Relaxed point defects in LaRbN4Be4 (P4/nbm)

Each is one defect in a periodic cell, named by the atoms that it adds and removes. Nearby atoms may have rearranged, and its site needn't be the most stable one. Unless it was free, the lattice is the bulk crystal's, which may come from another functional.

One N vacancy (Be32La8N31Rb8, net moment 0.5 μB), relaxed in r2SCAN:
79
Lattice="-11.1864 0 0 0 -11.1864 0 5.5932 5.5932 8.4202" pbc="T T T"
La -4.193 -4.186 0.004
La -1.407 -1.4 0.004
N -2.33 -8.844 1.699
N 0.5 -7.96 1.706
N -5.155 -7.922 1.718
N -8.82 -6.093 1.706
N -3.265 -6.059 1.709
N -6.05 -5.118 1.684
N -0.452 -5.141 1.714
N -7.936 -3.263 1.699
N -2.333 -3.261 1.717
N -5.14 -2.32 1.698
N 0.466 -2.329 1.709
N -3.273 -0.454 1.698
N -8.858 -0.439 1.718
N -6.076 0.482 1.681
N -0.475 0.457 1.684
Be -0.677 -9.085 1.829
Be -9.089 -7.69 1.822
Be -3.48 -7.704 1.845
Be -4.915 -6.267 1.843
Be 0.693 -6.287 1.841
Be -7.694 -4.916 1.829
Be -2.113 -4.915 1.847
Be -6.282 -3.468 1.83
Be -0.679 -3.48 1.847
Be -9.075 -2.113 1.845
Be -3.483 -2.11 1.843
Be -4.911 -0.683 1.813
Be 0.674 -0.678 1.843
Be -2.125 0.688 1.83
Be -6.197 -9.108 1.929
Be -7.672 0.603 1.929
Rb -1.392 -7.003 4.203
Rb -4.195 -4.181 4.199
Rb 1.409 -4.201 4.203
Rb -6.98 -1.401 4.237
Rb -1.412 -1.398 4.199
Rb -4.192 1.386 4.237
Rb -6.967 -6.94 4.255
Rb 1.347 1.374 4.255
Be -3.481 -6.28 6.551
Be 2.11 -6.275 6.582
Be -6.29 -4.913 6.569
Be -0.686 -4.907 6.561
Be -2.117 -3.476 6.585
Be 3.478 -3.476 6.575
Be -4.914 -2.107 6.586
Be 0.687 -2.113 6.551
Be -3.486 -0.679 6.586
Be 2.114 -0.677 6.587
Be -6.282 0.688 6.59
Be -0.68 0.696 6.569
Be -2.117 2.116 6.575
Be 3.476 2.117 6.583
Be -4.916 3.479 6.587
Be 0.681 3.484 6.582
N -5.133 -6.053 6.697
N 0.458 -6.051 6.715
N -2.34 -5.13 6.698
N 3.252 -5.125 6.716
N -6.057 -3.261 6.714
N -0.464 -3.253 6.698
N -3.263 -2.33 6.733
N 2.334 -2.329 6.709
N -5.134 -0.459 6.725
N 0.46 -0.46 6.697
N -2.333 0.464 6.714
N 3.256 0.465 6.749
N -6.058 2.337 6.749
N -0.469 2.341 6.716
N -3.264 3.26 6.709
N 2.329 3.264 6.726
La -4.232 -4.226 8.354
La 1.393 -4.183 8.393
La -1.367 -1.361 8.354
La 4.187 -1.394 8.414
La -4.199 1.407 8.414
La -1.41 4.2 8.393
